Relaxed structures: Pa-3 PdAs2(100) on Fm-3m La(100)

2 cells of PdAs2(100) on 5 of La(100), with [01-1] along [01-3]; the film is strained by −2.2% and −2.2% in the plane and +1.6% along its normal. The learned potential PET-MAD placed the film on the substrate, for up to three pairs of terminations. DFT then relaxed up to 6 Å on each side of the interface, with the rest of the substrate held and the rest of the film rigid, and the same atoms of each slab alone.

The interface (32 As, 25 La and 16 Pd atoms), relaxed in r2SCAN+rVV10:
73
Lattice="3.7156 7.4313 0 -7.4313 3.7156 0 0 0 36" pbc="T T F"
La -3.711 3.695 6.579
La 0.005 3.695 6.579
La -3.711 7.411 6.579
La 0.004 7.411 6.579
La -3.711 11.127 6.579
La -1.851 1.846 8.928
La -5.566 5.562 8.928
La -1.851 5.562 8.928
La 1.865 5.562 8.928
La -1.851 9.277 8.928
La 0 0 11.645
La -3.716 3.716 11.645
La 0 3.716 11.645
La -3.716 7.431 11.645
La 0 7.431 11.645
La -5.821 5.221 14.186
La -1.987 5.423 14.166
La 1.669 5.659 14.197
La -1.528 9.327 14.222
La -2.135 1.75 14.676
La -3.269 8.096 16.436
La 0.71 3.343 16.722
La -0.359 6.761 17.419
La 3.143 7.382 17.428
La -3.542 4.514 17.486
As -2.673 1.69 18.878
As -2.195 9.603 18.924
As -4.607 7.206 18.999
As -0.559 4.119 19.135
Pd 1.446 5.437 19.746
Pd -0.391 1.733 19.819
Pd -2.282 7.268 19.763
Pd -4.113 3.506 19.953
As 0.125 7.415 20.448
As -5.488 5.487 20.476
As -3.996 10.461 20.463
As -2.231 4.952 20.595
As 0.961 4.53 22.125
As -3.193 7.685 22.14
As -1.331 2.11 22.169
As -4.626 2.646 22.249
Pd -1.39 4.477 22.916
Pd -5.101 6.309 22.877
Pd 0.477 8.159 22.901
Pd -3.262 10.04 22.901
As 0.381 1.272 23.602
As -3.747 4.368 23.632
As 1.821 6.201 23.599
As -1.485 6.852 23.6
As -2.803 1.602 25.188
As -0.516 4.029 25.186
As -4.661 7.175 25.188
As -2.374 9.602 25.186
Pd -0.452 1.672 25.916
Pd -4.168 3.525 25.919
Pd 1.406 5.382 25.919
Pd -2.309 7.246 25.916
As -2.234 4.877 26.638
As -5.525 5.466 26.639
As 3.339 6.735 26.638
As 0.048 7.323 26.639
As -1.237 2.077 28.335
As -4.553 2.729 28.336
As 1.021 4.587 28.336
As -3.095 7.651 28.335
Pd -1.376 4.493 28.893
Pd -5.068 6.289 28.895
Pd 0.505 8.147 28.895
Pd -3.234 10.066 28.893
As 0.51 1.222 29.741
As -3.669 4.459 29.744
As 1.905 6.317 29.744
As -1.348 6.796 29.741

The strained slab of Pa-3 PdAs2(100) alone (32 As and 16 Pd atoms), relaxed in r2SCAN+rVV10:
48
Lattice="3.7156 7.4313 0 -7.4313 3.7156 0 0 0 24" pbc="T T F"
As -2.575 1.557 6.732
As -0.26 3.903 6.731
As -4.433 7.131 6.732
As -2.118 9.476 6.731
Pd -0.316 1.579 7.581
Pd -4.014 3.383 7.582
Pd 1.56 5.241 7.582
Pd -2.174 7.152 7.581
As -2.06 4.741 8.088
As -5.369 5.38 8.089
As 0.204 7.237 8.089
As -3.918 10.315 8.088
As -1.354 1.91 9.754
As -4.645 2.495 9.754
As 0.929 4.353 9.754
As -3.211 7.483 9.754
Pd -1.412 4.293 10.479
Pd -5.12 6.127 10.48
Pd 0.454 7.985 10.48
Pd -3.27 9.867 10.479
As 0.373 1.077 11.192
As -3.764 4.197 11.193
As 1.81 6.055 11.193
As -1.485 6.65 11.192
As -2.815 1.431 12.796
As -0.528 3.859 12.793
As -4.673 7.005 12.796
As -2.386 9.432 12.793
Pd -0.463 1.502 13.524
Pd -4.179 3.354 13.526
Pd 1.394 5.212 13.526
Pd -2.321 7.075 13.524
As -2.246 4.707 14.246
As -5.537 5.295 14.246
As 0.036 7.153 14.246
As -4.104 10.28 14.246
As -1.249 1.907 15.943
As -4.565 2.558 15.944
As 1.009 4.416 15.944
As -3.107 7.48 15.943
Pd -1.388 4.322 16.501
Pd -5.08 6.119 16.502
Pd 0.494 7.977 16.502
Pd -3.246 9.896 16.501
As 0.498 1.052 17.349
As -1.36 6.625 17.349
As -3.68 4.289 17.352
As 1.893 6.147 17.352
